Relaxed point defects in MgZn3TeS3 (Cmc21)

Each is one defect in a periodic cell, named by the atoms that it adds and removes. Nearby atoms may have rearranged, and its site needn't be the most stable one. Unless it was free, the lattice is the bulk crystal's, which may come from another functional.

One S vacancy (Mg6S17Te6Zn18, charge +2), loosely relaxed in r2SCAN+rVV10:
47
Lattice="-7.9381 0 6.5068 3.9691 -6.8856 6.5068 3.9691 6.8856 6.5068" pbc="T T T"
S -0.067 1.165 2.424
Mg 0.024 -1.171 3.282
S 1.993 -4.532 5.592
Te -3.934 -1.163 5.582
S -2.002 2.395 5.563
S 0.003 -1.235 5.729
Zn -3.982 1.354 6.199
Zn -1.856 -2.451 6.492
Zn 1.843 -2.414 6.555
Mg -0.6 0.853 6.722
Zn 2.131 5.029 6.71
Te -0.02 -5.71 8.781
S -1.97 -2.373 8.831
Te -3.906 1.165 8.847
Te 3.94 1.19 8.796
S -5.978 -2.369 8.866
S 1.958 -2.358 8.859
S -1.989 4.528 8.862
S 1.978 4.568 8.908
S -0.029 1.166 9.019
Zn -6.111 2.358 9.063
Zn -3.968 -1.387 9.411
Zn 3.938 -1.334 9.429
Zn -0.036 5.591 9.508
Zn 2.058 -4.506 9.727
Zn 1.827 2.384 9.706
Zn -2.108 -4.511 9.764
Mg -0.013 -1.201 9.804
Zn -1.835 2.425 9.798
Te -4.02 -1.221 12.019
Te 3.973 -1.247 12.033
S 2.029 2.337 12.028
S -1.984 -4.493 12.112
S -1.826 2.425 12.118
S -3.912 5.69 12.207
S 0.025 -1.168 12.258
Zn 3.989 1.302 12.695
Mg -3.968 -5.708 12.936
Zn -3.435 1.075 12.853
Zn -1.847 -2.326 12.968
Mg 0.122 1.178 13.042
Zn 1.854 -2.375 13.056
Zn -2.059 4.547 13.071
S -1.991 -2.301 15.32
S -0.007 1.201 15.505
Mg 0.013 -1.156 16.238
Zn -1.868 2.369 16.277

One S vacancy (Mg6S17Te6Zn18, charge -2), loosely relaxed in r2SCAN+rVV10:
47
Lattice="-7.9381 0 6.5068 3.9691 -6.8856 6.5068 3.9691 6.8856 6.5068" pbc="T T T"
S 0.033 1.165 2.391
Mg 0.059 -1.11 3.335
Zn 1.988 2.037 3.496
S 1.992 -4.501 5.593
Te -3.989 -1.222 5.576
S -1.816 2.372 5.556
Zn 3.137 1.867 5.677
S 0.055 -1.032 5.814
Zn -3.856 1.336 6.074
Zn -1.805 -2.312 6.513
Zn 1.938 -2.309 6.466
Mg 0.394 1.505 6.49
Zn 2.061 3.931 6.754
Te -3.858 1.126 8.625
Te 3.932 1.158 8.702
Te 0.039 -5.727 8.82
S 2.008 -2.352 8.835
S -2.004 4.542 8.803
S -5.95 -2.351 8.851
S -1.942 -2.374 8.864
S 0.051 1.254 9.014
S 2.041 4.571 9.086
Zn -3.938 -1.334 9.506
Zn 4.043 -1.326 9.487
Zn -0.01 5.52 9.49
Zn -2.114 -4.545 9.72
Zn 2.186 -4.507 9.72
Mg 0.034 -1.131 9.73
Zn -1.881 2.383 9.747
Zn 1.949 2.372 9.872
S -1.958 -4.543 12.055
Te 4.12 -1.253 12.105
Te -3.947 -1.008 12.081
S -2.226 2.352 12.067
S -0.011 -1.184 12.218
S 1.96 2.357 12.207
S -4.079 5.619 12.239
Zn 3.989 1.276 12.713
Mg -3.959 -5.787 12.939
Zn 1.915 -2.326 12.941
Zn -1.92 -2.384 13.038
Mg -0.168 1.201 12.977
Zn -2.193 4.498 12.99
S -1.979 -2.517 15.378
S -0.046 1.165 15.476
Zn -1.954 2.351 16.245
Mg -0.066 -1.239 16.274

One S vacancy (Mg6S17Te6Zn18, charge +1, atomic moments summing to 0.4 μB), relaxed in r2SCAN+rVV10:
47
Lattice="-7.9381 0 6.5068 3.9691 -6.8856 6.5068 3.9691 6.8856 6.5068" pbc="T T T"
S -0.03 1.175 2.469
Mg 0.013 -1.192 3.268
S 1.998 -4.533 5.59
Te -3.933 -1.174 5.567
S -1.942 2.359 5.584
S 0.013 -1.199 5.735
Zn -3.958 1.348 6.195
Zn -1.849 -2.403 6.527
Zn 1.884 -2.39 6.511
Mg -0.123 1.082 6.584
Zn 2.191 4.52 6.563
Te -0.009 -5.722 8.804
S -5.972 -2.367 8.842
S 1.958 -2.366 8.844
Te -3.904 1.15 8.818
Te 3.938 1.192 8.796
S -1.984 4.533 8.837
S -1.983 -2.359 8.864
S 1.999 4.512 8.865
S -0.009 1.196 9.006
Zn -6.071 2.364 9.297
Zn 3.932 -1.328 9.443
Zn -3.986 -1.377 9.484
Zn 0.002 5.548 9.477
Zn 2.073 -4.503 9.747
Zn -2.112 -4.511 9.763
Mg -0.008 -1.176 9.774
Zn -1.844 2.424 9.794
Zn 1.855 2.372 9.798
S -1.986 -4.498 12.113
Te 4.041 -1.269 12.05
Te -3.999 -1.093 12.068
S 2 2.336 12.116
S -1.986 2.365 12.117
S 0.027 -1.183 12.239
S -3.936 5.668 12.222
Zn 3.997 1.287 12.716
Zn -4.046 1.457 12.716
Mg -3.973 -5.731 12.975
Zn 1.885 -2.378 13.015
Zn -1.868 -2.318 12.972
Mg 0.002 1.171 13.029
Zn -2.064 4.511 13.02
S -1.989 -2.313 15.331
S -0.01 1.189 15.501
Mg 0.02 -1.167 16.257
Zn -1.875 2.373 16.26

One S vacancy (Mg6S17Te6Zn18, charge -1, atomic moments summing to 0.5 μB), relaxed in r2SCAN+rVV10:
47
Lattice="-7.9381 0 6.5068 3.9691 -6.8856 6.5068 3.9691 6.8856 6.5068" pbc="T T T"
S 0.061 1.189 2.477
Mg 0.021 -1.148 3.283
Zn 1.982 2.211 3.539
S 1.996 -4.534 5.573
Te -3.973 -1.201 5.562
S -1.865 2.361 5.59
S 0.036 -1.115 5.768
Zn 3.288 1.807 5.852
Zn -3.91 1.344 6.154
Zn 1.922 -2.361 6.466
Zn -1.834 -2.345 6.517
Mg 0.256 1.327 6.458
Zn 2.19 4.109 6.556
Te -3.913 1.144 8.734
Te 3.92 1.174 8.675
Te 0.03 -5.727 8.819
S 1.991 -2.368 8.833
S -1.997 4.541 8.809
S -5.953 -2.358 8.855
S -1.961 -2.363 8.864
S 2.023 4.525 8.932
S 0.04 1.238 8.964
Zn -3.956 -1.346 9.524
Zn 3.999 -1.316 9.455
Zn 0.012 5.516 9.468
Zn -2.115 -4.533 9.728
Zn 2.165 -4.518 9.749
Mg 0.022 -1.143 9.733
Zn -1.865 2.387 9.748
Zn 1.928 2.37 9.836
S -1.975 -4.522 12.072
Te 4.101 -1.267 12.074
Te -3.977 -1.006 12.095
S -2.173 2.349 12.073
S -0.016 -1.184 12.223
S 1.974 2.345 12.167
S -4.005 5.658 12.242
Zn 3.994 1.273 12.719
Mg -3.952 -5.747 13.004
Zn -1.909 -2.37 13.045
Zn 1.899 -2.334 12.958
Mg -0.128 1.196 12.982
Zn -2.137 4.486 13.006
S -1.978 -2.474 15.405
S -0.033 1.173 15.47
Zn -1.936 2.345 16.223
Mg -0.033 -1.204 16.27

One S vacancy (Mg6S17Te6Zn18, charge -3, atomic moments summing to 0.4 μB), relaxed in r2SCAN+rVV10:
47
Lattice="-7.9381 0 6.5068 3.9691 -6.8856 6.5068 3.9691 6.8856 6.5068" pbc="T T T"
S -0.087 1.112 2.311
Mg -0.008 -1.125 3.288
Zn 1.735 1.824 4.019
S 1.999 -4.471 5.554
Te -3.961 -1.15 5.583
S -1.985 2.36 5.568
S 0.016 -1.134 5.777
Zn 3.525 1.934 5.995
Zn -3.982 1.381 6.227
Mg 0.31 1.464 6.287
Zn -1.83 -2.352 6.503
Zn 1.936 -2.303 6.476
Zn 2.27 3.917 6.583
Te -0.014 -5.711 8.775
S 2.001 -2.368 8.847
S -5.973 -2.34 8.823
Te 3.936 1.119 8.754
Te -4.05 1.234 8.807
S -1.992 4.531 8.805
S -1.992 -2.34 8.864
S 0.027 1.217 8.887
S 2.001 4.536 8.983
Zn 4.053 -1.375 9.525
Zn -3.985 -1.272 9.509
Zn 0 5.542 9.487
Zn 2.142 -4.55 9.731
Zn -2.118 -4.516 9.733
Mg 0.024 -1.13 9.702
Zn -1.862 2.346 9.723
Zn 1.889 2.362 9.786
S -2.008 -4.472 12.058
Te 4.166 -1.308 12.131
Te -3.95 -0.977 12.097
S 1.998 2.348 12.132
S -1.901 2.366 12.059
S 0.015 -1.182 12.196
S -3.974 5.708 12.166
Zn 4.014 1.246 12.636
Mg -3.976 -5.738 12.908
Zn 1.926 -2.35 12.943
Zn -2.14 4.512 12.948
Mg -0.002 1.175 12.99
Zn -1.924 -2.328 13.07
S -1.973 -2.489 15.387
S -0.035 1.183 15.472
Mg -0.058 -1.23 16.233
Zn -1.948 2.373 16.212

One Te vacancy (Mg6S18Te5Zn18, charge +2), loosely relaxed in r2SCAN+rVV10:
47
Lattice="-7.9381 0 6.5068 3.9691 -6.8856 6.5068 3.9691 6.8856 6.5068" pbc="T T T"
S -0.001 1.175 2.488
Zn 1.867 2.337 3.232
Mg 0.009 -1.167 3.282
Te -3.969 -1.163 5.497
S 2.056 -4.52 5.57
S -1.926 2.372 5.564
S 1.945 2.371 5.585
S -0.008 -1.202 5.747
Zn -3.95 1.333 6.192
Zn 1.866 -2.36 6.493
Zn -1.897 -2.343 6.516
Mg -0.001 1.147 6.544
Zn 2.466 4.29 6.643
Te -0.001 -5.752 8.746
S -5.979 -2.35 8.828
S -1.987 -2.376 8.848
Te -3.963 1.166 8.795
S -2.01 4.497 8.846
S 1.994 4.516 8.845
S 1.953 -2.388 8.859
Zn 3.964 -1.355 8.906
Te 3.966 1.174 8.905
S -0.027 1.185 9
Zn -3.978 -1.349 9.426
Zn -0.011 5.52 9.41
Zn 2.107 -4.549 9.725
Mg -0.025 -1.169 9.743
Zn -2.106 -4.518 9.752
Zn -1.885 2.34 9.805
Zn 1.811 2.36 9.754
S -1.967 -4.516 12.084
Te -3.958 -1.158 12.064
S -1.994 2.362 12.135
S 1.939 2.376 12.081
S 0.034 -1.171 12.223
S -3.994 5.719 12.226
Zn -3.978 1.339 12.761
Zn 3.983 1.789 12.805
Mg -3.924 -5.705 13.047
Zn -1.85 -2.378 12.993
Mg -0.015 1.184 13.048
Zn -2.08 4.528 12.999
Zn 1.511 -2.61 13.148
S -1.96 -2.383 15.368
S 0.001 1.188 15.499
Zn -1.828 2.404 16.236
Mg -0.007 -1.149 16.266

One Te vacancy (Mg6S18Te5Zn18, charge -2), relaxed in r2SCAN+rVV10:
47
Lattice="-7.9381 0 6.5068 3.9691 -6.8856 6.5068 3.9691 6.8856 6.5068" pbc="T T T"
S 0.009 1.17 2.461
Mg -0.085 -1.217 3.198
Zn 1.911 2.33 3.244
Te -3.969 -1.127 5.581
S 2.008 2.292 5.594
S -1.874 2.581 5.621
S 1.854 -4.673 5.66
S 0.02 -1.224 5.72
Zn 1.694 4.682 5.781
Zn -3.828 1.447 6.169
Mg 3.92 -5.722 6.467
Zn -1.858 -2.383 6.503
Mg -0.024 1.185 6.451
Zn 1.868 -2.518 6.607
S 1.947 4.544 8.615
Te 0.064 -5.691 8.754
Te -3.917 1.139 8.783
S -1.906 4.561 8.755
S -5.984 -2.383 8.854
S -1.954 -2.38 8.854
S -0.007 1.194 8.944
S 2.122 -2.293 8.974
Te 3.979 0.979 9.001
Zn -3.964 -1.369 9.482
Zn 0.058 5.565 9.481
Zn -2.063 -4.564 9.74
Mg 0.058 -1.176 9.738
Zn -1.857 2.425 9.728
Zn 1.881 2.447 9.653
Zn 2.133 -4.465 9.805
Zn 4.248 -1.485 10.368
S 1.901 2.411 12.027
S -1.966 -4.56 12.09
Te -3.979 -1.261 12.09
S -2.063 2.379 12.113
S -0.058 -1.137 12.191
S -4.015 5.704 12.152
Zn 3.363 0.619 12.699
Zn 2.241 -1.554 12.894
Zn -3.987 1.238 12.866
Zn -1.825 -2.415 13.027
Mg -0.054 1.216 12.954
Zn -2.175 4.544 13.009
S -1.891 -2.402 15.343
S -0.01 1.217 15.451
Mg 0.079 -1.177 16.182
Zn -1.913 2.35 16.349

One Te vacancy (Mg6S18Te5Zn18, charge +1, atomic moments summing to 0.3 μB), relaxed in r2SCAN+rVV10:
47
Lattice="-7.9381 0 6.5068 3.9691 -6.8856 6.5068 3.9691 6.8856 6.5068" pbc="T T T"
S 0.006 1.174 2.466
Mg -0.011 -1.177 3.259
Zn 1.87 2.334 3.253
S 1.996 -4.567 5.596
Te -3.983 -1.147 5.555
S -1.93 2.407 5.569
S 1.946 2.377 5.597
S -0.003 -1.214 5.734
Zn -3.936 1.378 6.208
Zn -1.886 -2.378 6.502
Zn 1.865 -2.396 6.503
Mg -0.015 1.152 6.512
Zn 2.117 4.468 6.531
Te 0.001 -5.758 8.76
S -5.982 -2.365 8.84
S -1.977 -2.367 8.844
Te -3.962 1.164 8.805
S -1.989 4.517 8.803
S 1.962 4.531 8.828
S 1.963 -2.385 8.871
Te 3.962 1.171 8.898
S -0.034 1.182 8.981
Zn 3.962 -1.352 9.183
Zn -3.977 -1.353 9.456
Zn -0.029 5.523 9.475
Zn 2.109 -4.557 9.737
Zn -2.095 -4.514 9.744
Zn 1.803 2.377 9.738
Mg -0.015 -1.164 9.773
Zn -1.886 2.377 9.771
S -1.972 -4.51 12.085
Te -3.94 -1.192 12.08
S 1.958 2.348 12.07
S -2.005 2.366 12.117
S 0.082 -1.185 12.245
S -4.045 5.698 12.221
Zn 3.947 1.43 12.728
Zn -3.986 1.326 12.756
Mg -3.939 -5.719 13.013
Zn -1.802 -2.374 13.023
Zn 1.98 -2.335 12.977
Mg -0.016 1.176 13.014
Zn -2.132 4.525 13.004
S -1.969 -2.375 15.397
S 0.001 1.195 15.483
Mg 0.018 -1.156 16.252
Zn -1.836 2.386 16.268

One Te vacancy (Mg6S18Te5Zn18, charge -1, atomic moments summing to 0.6 μB), relaxed in r2SCAN+rVV10:
47
Lattice="-7.9381 0 6.5068 3.9691 -6.8856 6.5068 3.9691 6.8856 6.5068" pbc="T T T"
S -0.004 1.174 2.453
Mg -0.075 -1.211 3.193
Zn 1.885 2.336 3.244
Te -3.962 -1.134 5.582
S 1.969 2.329 5.593
S -1.883 2.574 5.587
S 1.84 -4.685 5.658
S 0.023 -1.238 5.714
Zn 1.754 4.667 6.003
Zn -3.856 1.446 6.194
Mg 3.933 -5.704 6.464
Zn -1.846 -2.424 6.492
Mg -0.035 1.163 6.461
Zn 1.871 -2.507 6.597
S 1.939 4.539 8.616
Te 0.015 -5.727 8.71
S -1.902 4.571 8.71
S -1.95 -2.368 8.846
Te -3.934 1.161 8.803
S -5.981 -2.374 8.855
S -0.022 1.19 8.947
S 2.11 -2.291 8.99
Te 3.972 1.012 8.968
Zn -3.959 -1.362 9.479
Zn 0.048 5.555 9.494
Zn -2.072 -4.535 9.743
Zn 2.1 -4.492 9.747
Zn -1.858 2.44 9.718
Zn 1.862 2.424 9.658
Mg 0.04 -1.168 9.77
Zn 4.123 -1.415 10.306
S 1.939 2.342 12.028
S -1.958 -4.521 12.099
Te -3.966 -1.253 12.094
S -2.06 2.393 12.102
S 0.034 -1.14 12.245
S -4.042 5.72 12.152
Zn 3.6 0.659 12.587
Zn 2.296 -1.854 12.793
Zn -3.997 1.263 12.823
Mg -0.051 1.23 12.977
Zn -2.184 4.551 13.012
Zn -1.812 -2.375 13.084
S -1.963 -2.355 15.44
S -0.014 1.234 15.47
Mg 0.077 -1.16 16.176
Zn -1.913 2.361 16.344

One Te vacancy (Mg6S18Te5Zn18, charge -3, atomic moments summing to 0.5 μB), loosely relaxed in r2SCAN+rVV10:
47
Lattice="-7.9381 0 6.5068 3.9691 -6.8856 6.5068 3.9691 6.8856 6.5068" pbc="T T T"
S 0.002 1.192 2.43
Mg -0.035 -1.186 3.159
Zn 1.887 2.409 3.241
Te -3.921 -1.123 5.494
S -1.931 2.482 5.526
S 1.97 -4.568 5.625
S 2.048 2.248 5.584
S 0.012 -1.193 5.651
Zn 1.984 4.571 6.149
Zn -3.875 1.408 6.152
Mg -0.02 1.199 6.406
Zn -1.842 -2.345 6.473
Zn 1.854 -2.461 6.566
Te 0.007 -5.736 8.632
S -1.941 4.544 8.716
S 2.006 4.509 8.66
S -5.966 -2.399 8.827
S -2.001 -2.38 8.812
Te -3.959 1.137 8.767
S 1.949 -2.307 8.856
S -0.03 1.196 8.897
Te 3.979 0.904 9.018
Zn 0.041 5.542 9.375
Zn -3.982 -1.361 9.498
Zn 1.919 2.366 9.619
Zn -2.065 -4.571 9.699
Zn 2.079 -4.438 9.679
Mg 0 -1.181 9.707
Zn -1.881 2.418 9.686
Zn 4.271 -1.14 11.527
S 1.786 2.461 11.999
S -1.953 -4.535 12.05
Te -3.955 -1.231 12.086
S -2.058 2.363 12.073
S -0.09 -1.139 12.171
S -3.844 5.704 12.178
Zn 3.314 0.772 12.528
Zn 2.185 -1.857 12.743
Mg -3.979 -5.704 12.945
Zn -3.96 1.235 12.92
Mg -0.094 1.189 12.96
Zn -2.043 4.513 12.989
Zn -1.826 -2.415 13.096
S -1.93 -2.363 15.386
S -0.018 1.194 15.443
Mg 0.036 -1.209 16.201
Zn -1.938 2.327 16.331

One Mg vacancy (Mg5S18Te6Zn18, charge -2), relaxed in r2SCAN+rVV10:
47
Lattice="-7.9381 0 6.5068 3.9691 -6.8856 6.5068 3.9691 6.8856 6.5068" pbc="T T T"
S -0.007 1.195 2.508
Mg 0.002 -1.108 3.216
Zn 1.798 2.349 3.25
S 2.036 -4.549 5.615
Te -3.965 -1.161 5.562
S -1.981 2.367 5.61
S 1.987 2.362 5.607
S -0.001 -1.206 5.72
Zn -4.027 1.395 6.182
Mg 0.003 1.16 6.45
Zn 1.862 -2.453 6.473
Zn -1.868 -2.381 6.49
Zn 2.176 4.53 6.488
Te -0.013 -5.689 8.781
S -5.98 -2.38 8.823
S -1.993 -2.364 8.838
S 1.958 -2.369 8.84
Te -3.981 1.178 8.802
Te 3.984 1.17 8.791
S -2.007 4.543 8.844
S -0.017 1.188 8.95
S 1.981 4.522 8.855
Zn 3.963 -1.361 9.458
Zn -4 -1.345 9.459
Zn -0.003 5.577 9.464
Zn 2.145 -4.554 9.748
Mg -0.009 -1.178 9.745
Zn -1.885 2.379 9.747
Zn 1.862 2.366 9.738
Zn -2.103 -4.516 9.838
S -2.019 -4.528 12.113
Te -3.962 -1.187 12.061
Te 3.986 -1.171 12.064
S -1.944 2.339 12.094
S 1.971 2.351 12.08
S 0.007 -1.172 12.222
S -3.97 5.69 12.246
Zn -3.957 1.326 12.689
Zn 4.032 1.386 12.674
Zn -1.847 -2.441 12.988
Zn 1.877 -2.365 13.003
Mg 0.016 1.167 13.035
Zn -2.166 4.527 12.968
S -1.968 -2.36 15.353
S -0.01 1.198 15.484
Mg -0.02 -1.151 16.346
Zn -1.868 2.391 16.352

One Mg vacancy (Mg5S18Te6Zn18, charge -1, atomic moments summing to 0.7 μB), relaxed in r2SCAN+rVV10:
47
Lattice="-7.9381 0 6.5068 3.9691 -6.8856 6.5068 3.9691 6.8856 6.5068" pbc="T T T"
S -0.006 1.199 2.49
Mg 0.012 -1.105 3.213
Zn 1.793 2.355 3.253
Te -3.979 -1.165 5.543
S 2.036 -4.564 5.633
S -1.988 2.374 5.61
S 1.984 2.372 5.603
S -0.004 -1.203 5.718
Zn -4.036 1.381 6.19
Zn 1.837 -2.458 6.477
Zn -1.874 -2.374 6.485
Mg 0.005 1.161 6.455
Zn 2.179 4.528 6.495
Te 0.012 -5.69 8.797
S -5.972 -2.391 8.827
S -1.989 -2.357 8.832
S 1.958 -2.364 8.835
Te -3.983 1.181 8.808
Te 3.997 1.165 8.802
S -2.005 4.541 8.836
S -0.013 1.191 8.95
S 1.996 4.517 8.857
Zn 0.01 5.548 9.45
Zn 3.98 -1.374 9.456
Zn -3.991 -1.348 9.457
Mg -0.012 -1.168 9.746
Zn -1.875 2.378 9.75
Zn 1.864 2.365 9.736
Zn -2.117 -4.5 9.807
Zn 2.17 -4.533 9.758
S -2 -4.511 12.08
Te -3.966 -1.199 12.058
Te 3.986 -1.177 12.055
S -1.959 2.34 12.092
S 1.966 2.361 12.076
S -0.001 -1.17 12.222
S -3.974 5.712 12.261
Zn -3.974 1.328 12.701
Zn 3.998 1.379 12.679
Zn -1.844 -2.435 12.997
Zn 1.852 -2.367 13.008
Mg 0.009 1.173 13.028
Zn -2.191 4.514 12.978
S -1.956 -2.363 15.355
S -0.002 1.193 15.48
Mg -0.013 -1.152 16.357
Zn -1.85 2.383 16.364

One Zn vacancy (Mg6S18Te6Zn17, charge -2), loosely relaxed in r2SCAN+rVV10:
47
Lattice="-7.9381 0 6.5068 3.9691 -6.8856 6.5068 3.9691 6.8856 6.5068" pbc="T T T"
S -0.008 1.221 2.47
Mg -0.008 -1.139 3.235
Zn 1.863 2.485 3.236
S 1.981 -4.534 5.589
Te -3.956 -1.178 5.555
S -1.965 2.368 5.602
S 1.997 2.365 5.59
S -0.005 -1.179 5.708
Zn -3.951 1.35 6.226
Zn -1.847 -2.393 6.505
Mg 0.021 1.183 6.496
Zn 2.026 4.553 6.492
Zn 1.858 -2.397 6.575
Te 0.016 -5.725 8.808
S -5.99 -2.368 8.842
S -2.004 -2.358 8.847
S 1.933 -2.322 8.842
Te -3.98 1.161 8.825
S -1.989 4.53 8.845
Te 3.967 0.973 8.853
S 2.005 4.52 8.851
S -0.004 1.204 8.975
Zn 0.009 5.535 9.447
Zn -3.997 -1.356 9.503
Zn -2.105 -4.521 9.74
Zn 2.095 -4.402 9.739
Mg 0.02 -1.19 9.736
Zn 1.974 2.327 9.705
Zn -1.872 2.376 9.753
Te 3.987 -1.22 11.877
S -1.978 -4.518 12.086
Te -3.958 -1.189 12.072
S -1.968 2.354 12.107
S 2.007 2.353 12.085
S 0.01 -1.184 12.223
S -3.969 5.707 12.238
Zn 3.984 1.205 12.699
Zn -3.972 1.345 12.829
Mg -3.97 -5.693 13.005
Zn 1.958 -2.308 12.99
Mg 0.025 1.166 13.001
Zn -2.111 4.511 13.011
Zn -1.835 -2.373 13.096
S -1.956 -2.317 15.364
S -0.017 1.205 15.481
Mg -0.036 -1.187 16.242
Zn -1.988 2.326 16.231

One Zn vacancy (Mg6S18Te6Zn17, charge -1, atomic moments summing to 0.6 μB), relaxed in r2SCAN+rVV10:
47
Lattice="-7.9381 0 6.5068 3.9691 -6.8856 6.5068 3.9691 6.8856 6.5068" pbc="T T T"
S 0.01 1.216 2.479
Mg -0.022 -1.145 3.232
Zn 1.885 2.462 3.244
Te -3.966 -1.176 5.548
S 1.997 -4.513 5.624
S -1.956 2.375 5.573
S 2.01 2.352 5.626
S -0.012 -1.179 5.706
Zn -3.948 1.356 6.215
Zn 2.092 4.561 6.408
Zn -1.856 -2.372 6.51
Mg 0.004 1.177 6.504
Zn 1.84 -2.373 6.598
Te 0.019 -5.733 8.812
S -6.008 -2.4 8.85
S -2.017 -2.367 8.845
Te -3.977 1.148 8.814
S -1.951 4.516 8.776
S 2.003 4.504 8.781
S 1.936 -2.301 8.864
Te 3.977 0.939 8.965
S -0.016 1.199 8.985
Zn -4.008 -1.365 9.493
Zn 0.022 5.522 9.451
Zn 2.114 -4.405 9.708
Mg -0.01 -1.197 9.737
Zn 1.922 2.336 9.722
Zn -2.103 -4.517 9.75
Zn -1.886 2.373 9.754
Te 3.981 -1.104 11.808
S -1.971 -4.509 12.092
Te -3.957 -1.232 12.08
S -2.012 2.344 12.133
S 1.985 2.378 12.085
S -0.019 -1.171 12.228
S -3.94 5.724 12.207
Zn 3.976 1.309 12.73
Zn -3.976 1.239 12.799
Zn 1.896 -2.324 12.915
Mg -3.949 -5.687 13.019
Mg 0.009 1.182 13.008
Zn -2.11 4.509 13.018
Zn -1.833 -2.389 13.137
S -1.956 -2.316 15.407
S -0.008 1.201 15.484
Mg 0.01 -1.196 16.209
Zn -1.925 2.326 16.29

One interstitial S atom (Mg6S19Te6Zn18, charge -2), loosely relaxed in r2SCAN+rVV10:
49
Lattice="-7.9381 0 6.5068 3.9691 -6.8856 6.5068 3.9691 6.8856 6.5068" pbc="T T T"
S -0.06 1.113 2.444
Zn 1.844 2.311 3.111
Mg -0.034 -1.194 3.232
S 1.839 -4.563 5.539
Te -3.951 -1.089 5.459
S 2.112 2.278 5.468
S 0.134 -1.268 5.683
S -1.514 2.085 5.69
Zn -3.97 1.487 6.037
Zn 2.039 4.406 6.389
Mg 3.61 -5.93 6.521
Zn 1.973 -2.457 6.504
Zn -1.816 -2.234 6.499
Mg 0.344 0.989 6.584
S -6.002 -2.327 8.75
Te -3.952 1.179 8.665
Te 3.981 1.166 8.719
S -2.013 4.488 8.707
S 1.973 4.5 8.75
Te -0.034 -5.717 8.755
S 2.015 -2.406 8.817
S -1.991 -2.333 8.811
S 0.038 1.098 9.026
Zn -0.043 5.536 9.344
Zn 4.012 -1.382 9.368
Zn -3.984 -1.314 9.375
Zn -1.846 2.357 9.649
Zn 1.857 2.361 9.71
Zn 2.095 -4.541 9.915
Zn -2.092 -4.467 9.965
Mg 0.019 -1.245 10.057
S -0.024 -3.337 11.423
Te -3.865 -1.239 11.986
Te 3.905 -1.231 11.977
S -1.975 2.501 12.004
S 2.023 2.544 12.023
S -4.097 5.604 12.057
S -2.447 -4.828 12.224
S 0.04 -0.577 12.468
Zn -3.834 1.289 12.617
Zn 3.841 1.285 12.682
Zn -1.678 -2.463 12.836
Zn 1.692 -2.455 12.81
Zn -2.156 4.645 12.892
Mg 0.029 1.641 13.107
S -1.958 -2.412 15.228
S -0.019 1.319 15.52
Mg -0.011 -1.116 16.038
Zn -1.905 2.417 16.235

One interstitial S atom (Mg6S19Te6Zn18, charge -1, atomic moments summing to 0.7 μB), loosely relaxed in r2SCAN+rVV10:
49
Lattice="-7.9381 0 6.5068 3.9691 -6.8856 6.5068 3.9691 6.8856 6.5068" pbc="T T T"
S -0.034 1.087 2.404
Mg -0.016 -1.235 3.222
Zn 1.832 2.291 3.177
Te -3.934 -1.051 5.501
S -1.675 2.134 5.539
S 2.064 2.281 5.505
S 1.898 -4.562 5.557
S 0.113 -1.243 5.675
Zn -3.972 1.607 6.037
Mg 3.694 -5.949 6.48
Zn 1.941 -2.434 6.489
Zn -1.828 -2.22 6.483
Mg 0.206 1.044 6.491
Zn 2.154 4.397 6.455
Te -3.981 1.198 8.675
Te -0.057 -5.695 8.79
S -5.972 -2.381 8.774
S -2.014 -2.366 8.813
S 1.981 -2.426 8.811
Te 3.917 1.139 8.78
S -1.989 4.508 8.758
S 1.979 4.488 8.795
S -0.026 1.15 8.903
Zn -3.99 -1.307 9.377
Zn -0.009 5.543 9.415
Zn 3.925 -1.375 9.485
Zn -2.209 -4.524 9.749
Zn -1.869 2.349 9.652
Zn 1.787 2.336 9.741
Zn 2.118 -4.571 9.754
Mg -0.004 -1.247 9.847
S -0.142 -2.8 11.946
S 0.794 -0.342 11.923
S -2.353 -4.864 12.039
Te -3.913 -1.195 11.989
S -2 2.434 12.006
Te 4.087 -1.216 12.065
S 2.011 2.566 12.054
S -3.98 5.564 12.106
Zn -3.891 1.31 12.69
Zn 3.854 1.323 12.696
Zn 1.97 -2.511 12.921
Zn -2.047 4.573 12.925
Zn -2.125 -2.728 13.012
Mg -0.018 1.521 13.044
S -2.061 -2.43 15.307
S -0.1 1.168 15.441
Mg -0.037 -1.228 16.127
Zn -1.931 2.362 16.239

One interstitial Te atom (Mg6S18Te7Zn18, charge -2), loosely relaxed in r2SCAN+rVV10:
49
Lattice="-7.9381 0 6.5068 3.9691 -6.8856 6.5068 3.9691 6.8856 6.5068" pbc="T T T"
S 1.226 -2.017 2.256
S -0.114 1.304 2.332
Zn 1.796 2.273 3.181
Mg -0.495 -0.882 3.267
S -1.945 2.358 5.535
S 1.977 2.377 5.532
S 2.029 -4.558 5.566
Te -3.993 -1.17 5.57
S 0.04 -1.08 5.636
Zn -3.952 1.348 6.174
Zn 1.904 -2.342 6.363
Mg 0.037 1.201 6.516
Zn 2.053 4.515 6.514
Zn -1.746 -2.271 6.633
Te -3.947 -3.522 8.619
S 2.134 -2.334 8.712
Te -0.079 -5.65 8.796
S -1.322 -1.832 8.832
Te -3.963 1.145 8.778
Te 4.009 1.264 8.778
S -1.994 4.296 8.798
S 1.716 4.643 8.809
S 0.199 1.349 8.962
Zn 4.046 -1.261 9.378
Zn -4.655 -1.249 9.422
Zn -0.261 5.615 9.512
Zn 2.043 -4.426 9.676
Zn -1.755 -3.916 9.76
Mg 0.53 -0.905 9.82
Zn -1.773 2.2 9.79
Zn 1.984 2.577 9.806
Te -3.94 -1.132 11.949
S -1.924 -4.474 12.03
Te 3.951 -1.144 12.003
S -1.957 2.357 12.091
S 2.043 2.461 12.11
S 0.085 -1.133 12.212
S -4.073 5.63 12.151
Zn -3.953 1.347 12.684
Zn 3.996 1.373 12.713
Mg -3.914 -5.761 12.86
Zn -1.81 -2.322 12.895
Zn 1.872 -2.385 12.995
Zn -2.21 4.539 13.08
Mg 0.042 1.208 13.22
S -2.111 -2.53 15.215
S -0.046 0.304 15.46
Mg -0.093 -1.802 16.302
Zn -1.592 1.81 16.298
